Relaxed crystal structures

SnWO5 (P4/nmm), relaxed in r2SCAN+rVV10:
{"group": "P4/nmm", "origin": 2, "cell": {"a": 6.952, "c": 3.942}, "sites": [["Sn", "2a", 0.75, 0.25, 0], ["W", "2c", 0.25, 0.25, 0.3302], ["O", "2c", 0.25, 0.25, 0.7779], ["O", "8i", 0.25, 0.5198, 0.2745]]}

SnWO5 (P-1), relaxed in r2SCAN+rVV10:
{"group": "P-1", "cell": {"a": 6.914, "b": 4.814, "c": 5.465, "alpha": 89.34, "beta": 102.85, "gamma": 112.1}, "sites": [["Sn", "2i", 0.2937, 0.3815, 0.2782], ["W", "2i", 0.2658, 0.8695, 0.7784], ["O", "2i", 0.9852, 0.0858, 0.248], ["O", "2i", 0.201, 0.5364, 0.9508], ["O", "2i", 0.2232, 0.6811, 0.4791], ["O", "2i", 0.5965, 0.7319, 0.3661], ["O", "2i", 0.5889, 0.8811, 0.8854]]}

SnWO5 (P21/c), relaxed in r2SCAN+rVV10:
{"group": "P2_1/n", "cell": {"a": 12.856, "b": 4.803, "c": 5.448, "beta": 103.03}, "sites": [["Sn", "4e", 0.1469, 0.2263, 0.2842], ["W", "4e", 0.132, 0.7325, 0.7721], ["O", "4e", 0.9931, 0.0916, 0.2478], ["O", "4e", 0.1056, 0.4346, 0.9546], ["O", "4e", 0.1069, 0.564, 0.4723], ["O", "4e", 0.2975, 0.402, 0.3863], ["O", "4e", 0.2956, 0.549, 0.8615]]}

SnWO5 (P-1), relaxed in r2SCAN+rVV10:
{"group": "P-1", "cell": {"a": 31.332, "b": 4.943, "c": 5.492, "alpha": 89.76, "beta": 91.08, "gamma": 94.85}, "sites": [["W", "2i", 0.0618, 0.2983, 0.2857], ["W", "2i", 0.0544, 0.7801, 0.787], ["W", "2i", 0.1775, 0.3436, 0.1655], ["W", "2i", 0.1702, 0.8295, 0.6691], ["W", "2i", 0.2849, 0.8717, 0.6632], ["Sn", "2i", 0.2916, 0.3817, 0.1611], ["Sn", "2i", 0.3731, 0.4304, 0.5041], ["Sn", "2i", 0.3737, 0.9277, -0.0044], ["Sn", "2i", 0.4581, 0.4776, 0.8324], ["Sn", "2i", 0.4575, 0.9772, 0.3339], ["O", "2i", 0.0008, 0.138, 0.2493], ["O", "2i", 0.0448, 0.4724, 0.9558], ["O", "2i", 0.0455, 0.578, 0.4545], ["O", "2i", 0.0713, 0.0827, 0.5376], ["O", "2i", 0.0706, -0.0054, 0.0369], ["O", "2i", 0.1167, 0.4244, 0.2262], ["O", "2i", 0.1154, 0.7001, 0.7262], ["O", "2i", 0.1605, 0.1304, 0.915], ["O", "2i", 0.16, 0.046, 0.4195], ["O", "2i", 0.1867, 0.5527, 0.4955], ["O", "2i", 0.1882, 0.6507, -0.004], ["O", "2i", 0.2307, 0.2312, 0.2009], ["O", "2i", 0.2325, -0.0033, 0.6954], ["O", "2i", 0.2734, 0.581, 0.8598], ["O", "2i", 0.2764, 0.7026, 0.379], ["O", "2i", 0.3129, 0.2058, 0.484], ["O", "2i", 0.3133, 0.0758, 0.9617], ["O", "2i", 0.3512, 0.5827, 0.1831], ["O", "2i", 0.3487, 0.75, 0.6829], ["O", "2i", 0.3983, 0.2649, 0.8091], ["O", "2i", 0.3973, 0.121, 0.3079], ["O", "2i", 0.4329, 0.6425, 0.5248], ["O", "2i", 0.4336, 0.7856, 0.023], ["O", "2i", 0.4823, 0.3105, 0.1419], ["O", "2i", 0.4827, 0.1713, 0.6406]]}

SnWO5 (Pnna), relaxed in r2SCAN+rVV10:
{"group": "Pnna", "cell": {"a": 5.152, "b": 4.537, "c": 14}, "sites": [["Sn", "4c", 0.25, 0, 0.0634], ["W", "4c", 0.75, 0.5, 0.1527], ["O", "8e", 0.9107, 0.2391, 0.0529], ["O", "8e", 0.4493, 0.2802, 0.1452], ["O", "4d", 0.8835, 0.25, 0.25]]}

SnWO5 (P21/c), relaxed in r2SCAN+rVV10:
{"group": "P2_1/c", "cell": {"a": 13.125, "b": 4.716, "c": 5.553, "beta": 102.69}, "sites": [["Sn", "4e", 0.1045, -0.0058, 0.2126], ["W", "4e", 0.3225, 0.0081, 0.6498], ["O", "4e", 0.0427, 0.1857, 0.8822], ["O", "4e", 0.1688, 0.8215, 0.545], ["O", "4e", 0.2498, 0.2106, 0.3171], ["O", "4e", 0.3523, 0.7748, 0.9185], ["O", "4e", 0.4334, 0.1983, 0.6696]]}

SnWO5 (Cmcm), relaxed in r2SCAN+rVV10:
{"group": "Cmcm", "cell": {"a": 3.813, "b": 13.123, "c": 7.667}, "sites": [["Sn", "4c", 0, 0.1536, 0.25], ["W", "4c", 0, 0.8619, 0.25], ["O", "4c", 0, 0.9982, 0.25], ["O", "4c", 0, 0.3277, 0.25], ["O", "4c", 0, 0.6983, 0.25], ["O", "8f", 0, 0.1468, 0.9895]]}

SnWO5 (P21/c), relaxed in r2SCAN+rVV10:
{"group": "P2_1/n", "cell": {"a": 12.609, "b": 5.452, "c": 4.828, "beta": 91.64}, "sites": [["Sn", "4e", 0.8983, 0.8356, 0.9866], ["W", "4e", 0.883, 0.3449, 0.4901], ["O", "4e", 0.7435, 0.8754, 0.8498], ["O", "4e", 0.8537, 0.534, 0.1898], ["O", "4e", 0.865, 0.0563, 0.319], ["O", "4e", 0.9512, 0.1607, 0.817], ["O", "4e", 0.9547, 0.6381, 0.665]]}

SnWO5 (P1), relaxed in r2SCAN+rVV10:
{"group": "P1", "cell": {"a": 12.756, "b": 4.883, "c": 5.478, "alpha": 89.99, "beta": 101.82, "gamma": 90.02}, "sites": [["W", "1a", 0.009, 0.248, 0.712], ["W", "1a", 0.9893, 0.7362, 0.2058], ["W", "1a", 0.2758, 0.7201, 0.3182], ["W", "1a", 0.7229, 0.2201, 0.6815], ["Sn", "1a", 0.2942, 0.2248, 0.8236], ["Sn", "1a", 0.7046, 0.7256, 0.1766], ["Sn", "1a", 0.498, 0.2254, 0.2575], ["Sn", "1a", 0.5009, 0.7252, 0.7416], ["O", "1a", 0.9623, 0.0393, 0.4417], ["O", "1a", 0.9622, 0.9655, 0.9468], ["O", "1a", 0.0354, 0.4555, 0.0438], ["O", "1a", 0.0368, 0.5488, 0.5498], ["O", "1a", 0.1409, 0.1013, 0.7942], ["O", "1a", 0.857, 0.6024, 0.1966], ["O", "1a", 0.1458, 0.8761, 0.2966], ["O", "1a", 0.8525, 0.3756, 0.6961], ["O", "1a", 0.2481, 0.4296, 0.5001], ["O", "1a", 0.7505, 0.9287, 0.5003], ["O", "1a", 0.2548, 0.5554, 0.0218], ["O", "1a", 0.744, 0.0574, 0.9786], ["O", "1a", 0.3464, 0.0391, 0.1709], ["O", "1a", 0.6525, 0.5397, 0.8282], ["O", "1a", 0.3485, 0.9042, 0.6477], ["O", "1a", 0.6502, 0.404, 0.3511], ["O", "1a", 0.445, 0.39, 0.9104], ["O", "1a", 0.5538, 0.8901, 0.0888], ["O", "1a", 0.4368, 0.562, 0.4043], ["O", "1a", 0.562, 0.0623, 0.595]]}

SnWO5 (P21), relaxed in r2SCAN+rVV10:
{"group": "P2_1", "cell": {"a": 5.467, "b": 4.888, "c": 12.752, "beta": 101.86}, "sites": [["Sn", "2a", 0.1774, 0.0005, 0.2052], ["Sn", "2a", 0.258, 0.5, 0.9985], ["W", "2a", 0.2387, 0.9389, 0.4853], ["W", "2a", 0.3177, 0.0053, 0.7761], ["O", "2a", 0.0195, 0.1669, 0.7557], ["O", "2a", 0.0525, 0.2542, 0.5369], ["O", "2a", 0.09, 0.8358, 0.0543], ["O", "2a", 0.171, 0.6852, 0.8468], ["O", "2a", 0.2004, 0.1167, 0.359], ["O", "2a", 0.2999, 0.8469, 0.6469], ["O", "2a", 0.352, 0.3217, 0.151], ["O", "2a", 0.4042, 0.163, 0.9373], ["O", "2a", 0.4447, 0.6695, 0.4637], ["O", "2a", 0.4981, 0.2964, 0.7482]]}
